Relaxed structures: Pm-3m LaZn(100) on Pnma GeSe(100)

5 cells of LaZn(100) on 4 of GeSe(100), with [010] along [010]; the film is strained by +1.3% and −2.1% in the plane and +0.6% along its normal. The learned potential PET-MAD placed the film on the substrate, for up to three pairs of terminations. DFT then relaxed up to 6 Å on each side of the interface, with the rest of the substrate held and the rest of the film rigid, and the same atoms of each slab alone.

The interface (40 Ge, 20 La, 40 Se and 20 Zn atoms), relaxed in r2SCAN+rVV10:
120
Lattice="3.7854 0 0 0 18.2844 0 0 0 53.76" pbc="T T F"
Ge 2.833 2.819 6.986
Ge 2.833 7.391 6.986
Ge 2.833 11.962 6.986
Ge 2.833 16.533 6.986
Se 0.943 4.536 7.199
Se 0.943 9.107 7.199
Se 0.943 13.678 7.199
Se 0.943 18.25 7.199
Se 2.837 2.262 9.459
Se 2.837 6.833 9.459
Se 2.837 11.404 9.459
Se 2.837 15.975 9.459
Ge 0.944 0.552 9.675
Ge 0.944 5.123 9.675
Ge 0.944 9.694 9.675
Ge 0.944 14.265 9.675
Ge 2.839 4.04 12.503
Ge 2.839 8.611 12.503
Ge 2.839 13.182 12.503
Ge 2.839 17.753 12.503
Se 0.946 2.337 12.771
Se 0.946 6.908 12.771
Se 0.946 11.479 12.771
Se 0.946 16.05 12.771
Se 2.839 0.052 14.999
Se 2.839 4.623 14.999
Se 2.839 9.194 14.999
Se 2.839 13.765 14.999
Ge 0.946 1.754 15.267
Ge 0.946 6.325 15.267
Ge 0.946 10.896 15.267
Ge 0.946 15.467 15.267
Ge 2.839 2.817 17.955
Ge 2.839 7.388 17.955
Ge 2.839 11.959 17.955
Ge 2.839 16.53 17.955
Se 0.946 4.519 18.223
Se 0.946 9.091 18.223
Se 0.946 13.662 18.223
Se 0.946 18.233 18.223
Se 2.839 2.234 20.451
Se 2.839 6.805 20.451
Se 2.839 11.376 20.451
Se 2.839 15.947 20.451
Ge 0.946 0.531 20.719
Ge 0.946 5.103 20.719
Ge 0.946 9.674 20.719
Ge 0.946 14.245 20.719
Ge 2.839 4.04 23.407
Ge 2.839 8.611 23.407
Ge 2.839 13.182 23.407
Ge 2.839 17.753 23.407
Se 0.946 2.337 23.675
Se 0.946 6.908 23.675
Se 0.946 11.479 23.675
Se 0.946 16.05 23.675
Se 2.839 0.052 25.903
Se 2.839 4.623 25.903
Se 2.839 9.194 25.903
Se 2.839 13.765 25.903
Ge 0.946 1.754 26.171
Ge 0.946 6.325 26.171
Ge 0.946 10.896 26.171
Ge 0.946 15.467 26.171
Ge 2.845 12.368 28.586
Ge 2.874 2.807 28.829
Se 0.915 8.607 28.874
Ge 2.805 6.835 29.016
Ge 3.096 16.253 29.027
Se 0.964 4.428 29.248
Se 1.12 18.052 29.162
Se 0.949 13.768 29.516
Se 2.78 10.984 30.922
Ge 0.931 9.225 31.149
Se 2.877 2.177 31.405
Se 2.76 6.622 31.585
Ge 1.314 18.19 31.591
Se 2.92 16.231 31.795
La 0.945 4.29 32.43
La 0.843 11.288 33.37
La 3.37 0.572 33.922
La 0.719 7.665 33.925
La 0.91 15.14 33.972
Ge 2.672 5.236 34.795
Ge 2.745 12.867 34.97
Zn 2.649 9.84 35.446
Zn 2.31 2.932 35.6
Zn 2.238 17.117 35.968
Zn 2.577 7.149 36.37
Zn 2.504 14.631 36.55
La 0.617 4.913 37.429
La 0.689 12.292 37.471
La 0.584 1.288 37.602
La 0.655 8.853 37.957
La 0.549 16.171 38.184
Zn 2.49 3.277 39.648
Zn 2.49 6.934 39.648
Zn 2.49 10.591 39.648
Zn 2.49 14.247 39.648
Zn 2.49 17.904 39.648
La 0.597 1.448 41.527
La 0.597 5.105 41.527
La 0.597 8.762 41.527
La 0.597 12.419 41.527
La 0.597 16.076 41.527
Zn 2.498 3.277 43.404
Zn 2.498 6.934 43.404
Zn 2.498 10.591 43.404
Zn 2.498 14.248 43.404
Zn 2.498 17.905 43.404
La 0.602 1.442 45.272
La 0.602 5.099 45.272
La 0.602 8.755 45.272
La 0.602 12.412 45.272
La 0.602 16.069 45.272
Zn 2.498 3.27 46.952
Zn 2.498 6.927 46.952
Zn 2.498 10.584 46.952
Zn 2.498 14.241 46.952
Zn 2.498 17.898 46.952

The strained slab of Pm-3m LaZn(100) alone (20 La and 20 Zn atoms), relaxed in r2SCAN+rVV10:
40
Lattice="3.7854 0 0 0 18.2844 0 0 0 25.92" pbc="T T F"
La 0.716 0.268 6.603
La 0.717 3.922 6.592
La 0.716 7.578 6.591
La 0.717 11.237 6.594
La 0.717 14.89 6.591
Zn 2.61 2.103 8.269
Zn 2.61 5.75 8.259
Zn 2.611 9.406 8.259
Zn 2.61 13.066 8.264
Zn 2.611 16.713 8.261
La 0.721 0.263 10.154
La 0.716 3.926 10.165
La 0.72 7.578 10.161
La 0.719 11.234 10.16
La 0.717 14.891 10.163
Zn 2.61 2.094 12.014
Zn 2.61 5.751 12.014
Zn 2.61 9.407 12.014
Zn 2.61 13.064 12.014
Zn 2.61 16.721 12.014
La 0.717 0.265 13.893
La 0.717 3.922 13.893
La 0.717 7.579 13.893
La 0.717 11.236 13.893
La 0.717 14.893 13.893
Zn 2.618 2.094 15.77
Zn 2.618 5.751 15.77
Zn 2.618 9.408 15.77
Zn 2.618 13.065 15.77
Zn 2.618 16.722 15.77
La 0.722 0.259 17.638
La 0.722 3.916 17.638
La 0.722 7.572 17.638
La 0.722 11.229 17.638
La 0.722 14.886 17.638
Zn 2.618 2.087 19.318
Zn 2.618 5.744 19.318
Zn 2.618 9.401 19.318
Zn 2.618 13.058 19.318
Zn 2.618 16.715 19.318

The interface (40 Ge, 20 La, 40 Se and 20 Zn atoms), relaxed in r2SCAN+rVV10:
120
Lattice="3.7854 0 0 0 18.2844 0 0 0 53.76" pbc="T T F"
Ge 2.833 2.819 7.207
Ge 2.833 7.391 7.207
Ge 2.833 11.962 7.207
Ge 2.833 16.533 7.207
Se 0.943 4.536 7.419
Se 0.943 9.107 7.419
Se 0.943 13.678 7.419
Se 0.943 18.25 7.419
Se 2.837 2.262 9.68
Se 2.837 6.833 9.68
Se 2.837 11.404 9.68
Se 2.837 15.975 9.68
Ge 0.944 0.552 9.896
Ge 0.944 5.123 9.896
Ge 0.944 9.694 9.896
Ge 0.944 14.265 9.896
Ge 2.839 4.04 12.723
Ge 2.839 8.611 12.723
Ge 2.839 13.182 12.723
Ge 2.839 17.753 12.723
Se 0.946 2.337 12.991
Se 0.946 6.908 12.991
Se 0.946 11.479 12.991
Se 0.946 16.05 12.991
Se 2.839 0.052 15.22
Se 2.839 4.623 15.22
Se 2.839 9.194 15.22
Se 2.839 13.765 15.22
Ge 0.946 1.754 15.488
Ge 0.946 6.325 15.488
Ge 0.946 10.896 15.488
Ge 0.946 15.467 15.488
Ge 2.839 2.817 18.176
Ge 2.839 7.388 18.176
Ge 2.839 11.959 18.176
Ge 2.839 16.53 18.176
Se 0.946 4.519 18.444
Se 0.946 9.091 18.444
Se 0.946 13.662 18.444
Se 0.946 18.233 18.444
Se 2.839 2.234 20.672
Se 2.839 6.805 20.672
Se 2.839 11.376 20.672
Se 2.839 15.947 20.672
Ge 0.946 0.531 20.94
Ge 0.946 5.103 20.94
Ge 0.946 9.674 20.94
Ge 0.946 14.245 20.94
Ge 2.839 4.04 23.628
Ge 2.839 8.611 23.628
Ge 2.839 13.182 23.628
Ge 2.839 17.753 23.628
Se 0.946 2.337 23.896
Se 0.946 6.908 23.896
Se 0.946 11.479 23.896
Se 0.946 16.05 23.896
Se 2.839 0.052 26.124
Se 2.839 4.623 26.124
Se 2.839 9.194 26.124
Se 2.839 13.765 26.124
Ge 0.946 1.754 26.392
Ge 0.946 6.325 26.392
Ge 0.946 10.896 26.392
Ge 0.946 15.467 26.392
Ge 2.839 3.221 28.556
Ge 2.845 7.558 28.789
Ge 2.847 16.685 29.031
Se 0.952 9.224 29.305
Se 0.946 4.578 29.401
Ge 2.847 11.973 29.362
Se 0.954 0.075 29.491
Se 0.954 13.676 29.454
Se 2.845 6.777 31.346
Se 2.846 15.946 31.583
Ge 0.953 8.463 31.757
Se 2.847 11.47 31.938
Ge 0.953 14.224 32
Ge 0.954 0.212 32.061
Se 2.848 1.992 32.291
Ge 0.956 4.943 33.142
Zn 2.846 9.423 33.425
Zn 2.851 17.021 33.97
Zn 2.851 6.607 34.085
Zn 2.851 3.734 34.224
La 0.955 12.076 34.233
Zn 2.849 14.521 34.41
La 0.957 1.348 34.951
La 0.951 8.626 35.719
La 0.971 5.121 36.197
La 0.958 16.06 36.248
Zn 2.849 13.53 36.91
Zn 2.852 2.758 37.127
Zn 2.848 10.97 37.209
Zn 2.849 0.077 37.453
Zn 2.849 7.15 37.747
La 0.954 1.67 39.434
La 0.954 5.327 39.434
La 0.954 8.984 39.434
La 0.954 12.641 39.434
La 0.954 16.298 39.434
Zn 2.847 3.499 41.313
Zn 2.847 7.156 41.313
Zn 2.847 10.812 41.313
Zn 2.847 14.469 41.313
Zn 2.847 18.126 41.313
La 0.954 1.67 43.121
La 0.954 5.327 43.121
La 0.954 8.984 43.121
La 0.954 12.64 43.121
La 0.954 16.297 43.121
Zn 2.851 3.494 45.066
Zn 2.851 7.151 45.066
Zn 2.851 10.808 45.066
Zn 2.851 14.465 45.066
Zn 2.851 18.122 45.066
La 0.955 1.662 46.737
La 0.955 5.319 46.737
La 0.955 8.976 46.737
La 0.955 12.633 46.737
La 0.955 16.29 46.737

The strained slab of Pm-3m LaZn(100) alone (20 La and 20 Zn atoms), relaxed in r2SCAN+rVV10:
40
Lattice="3.7854 0 0 0 18.2844 0 0 0 25.92" pbc="T T F"
Zn 2.851 4.216 6.39
Zn 2.853 9.771 6.396
Zn 2.851 6.991 6.667
Zn 2.853 14.785 6.666
Zn 2.852 17.487 6.669
La 0.959 1.709 7.765
La 0.959 12.281 7.775
La 0.959 5.124 8.571
La 0.96 8.849 8.57
La 0.959 16.134 8.619
Zn 2.852 0.092 9.92
Zn 2.852 13.893 9.931
Zn 2.851 3.019 10.04
Zn 2.851 10.952 10.04
Zn 2.852 6.987 10.336
La 0.959 1.5 12.064
La 0.959 5.157 12.064
La 0.959 8.814 12.064
La 0.959 12.471 12.064
La 0.959 16.128 12.064
Zn 2.851 3.328 13.943
Zn 2.851 6.985 13.943
Zn 2.851 10.642 13.943
Zn 2.851 14.299 13.943
Zn 2.851 17.956 13.943
La 0.959 1.5 15.75
La 0.959 5.156 15.75
La 0.959 8.813 15.75
La 0.959 12.47 15.75
La 0.959 16.127 15.75
Zn 2.855 3.324 17.695
Zn 2.855 6.981 17.695
Zn 2.855 10.637 17.695
Zn 2.855 14.294 17.695
Zn 2.855 17.951 17.695
La 0.96 1.492 19.367
La 0.96 5.149 19.367
La 0.96 8.806 19.367
La 0.96 12.463 19.367
La 0.96 16.119 19.367
